Crystal record: Ni6SiAs (P4/mmm)

Ni6SiAs was built from Ni6SiSb (P4/mmm; itself a constructed crystal) by replacing Sb by As.

How was it computed?
The geometry is from r2SCAN (our DFT code, 500 eV cutoff) under symmetry constraints. Values from the hybrid HSE06 (our DFT code) and PBEsol (our DFT code) follow a separate relaxation.

Computing times, on virtual CPUs of a shared AMD EPYC server
Method | k-points | One run
r2SCAN (our DFT code) | 10×10×5 | 47 s on 1 CPU
r2SCAN (GPAW) | 10×10×5 | not given
PBEsol (our DFT code) | 10×10×5 | 39 s on 1 CPU
r2SCAN+rVV10 (our DFT code) | 10×10×5 | 31 s on 1 CPU
TM (VASP) | 10×10×5 | not given
HSE06 (our DFT code) | 8×8×4 | 97 s on 4 CPUs
HISS (our DFT code) | 8×8×4 | 50 s on 4 CPUs
PBEsol+DMFT (w2dynamics) | 14×14×8 | not given
One run is the wall time to compute the 8-atom cell from scratch, at fixed geometry with those k-points, plus any analysis of its bands, orbitals and charges, which differs between methods. DMFT's k-points and times are for primitive cells, which can have fewer atoms, and one run covers its bands and all the iterations of its loop.

The properties listed below are for a state with no moment on Ni. HSE06 tends to make a metal's bands too wide and its moments too large, so a GGA is often nearer to measurement. The density of states is a broadened average over interpolated bands, and can be 20% or more from the value at the Fermi level itself. A review of the runs doubts the density of states, as the average over energy may be far from the value at the Fermi level itself, and can even change the other way.

Where are the atoms?
data_Ni6SiAs
_symmetry_space_group_name_H-M 'P4/mmm'
_symmetry_Int_Tables_number 123
_cell_length_a 3.504
_cell_length_b 3.504
_cell_length_c 7.029
_cell_angle_alpha 90
_cell_angle_beta 90
_cell_angle_gamma 90
loop_
_atom_site_label
_atom_site_fract_x
_atom_site_fract_y
_atom_site_fract_z
Si1 0.5 0.5 0
Ni1 0 0 0
Ni2 0 0 0.5
Ni3 0 0.5 0.2425
As1 0.5 0.5 0.5

What does the calculation predict?
Property | Method and value
Formation energy (eV/atom) | r2SCAN gives −0.281, HSE06 gives −0.273, PBEsol gives −0.368
Volume per atom (Å³) | r2SCAN gives 10.79, HSE06 gives 10.71, PBEsol gives 10.72
Bulk modulus (GPa) | HSE06 gives 221, PBEsol gives 225
Density of states at E_F (states/eV per atom) | r2SCAN gives 0.59, HSE06 gives 0.30, PBEsol gives 0.59
Shear modulus (GPa) | HSE06 gives 92, PBEsol gives 96
Debye temperature from elasticity (K) | HSE06 gives 489, PBEsol gives 500

It has no band gap in r2SCAN, and the states at the Fermi level are mainly Ni d. It has none in HSE06 or HISS either. Dynamical mean-field theory (PBEsol+DMFT in w2dynamics; U = 8.5 eV and J = 0.93 eV on Ni d; a static U of 2 eV on As p) describes the paramagnet at 600 K. Such results depend on U and J, and some true Mott insulators stay metals. The paramagnet is a Fermi liquid. It has a mass enhancement of 1.4 and no large unscreened d moment.

What is known of its stability?
At 0 K, HSE06 finds no imaginary vibration at the zone centre, though the machine-learned potential PET-OMat-S finds it unstable, with imaginary vibration in a supercell of 32 atoms (down to 26i cm⁻¹).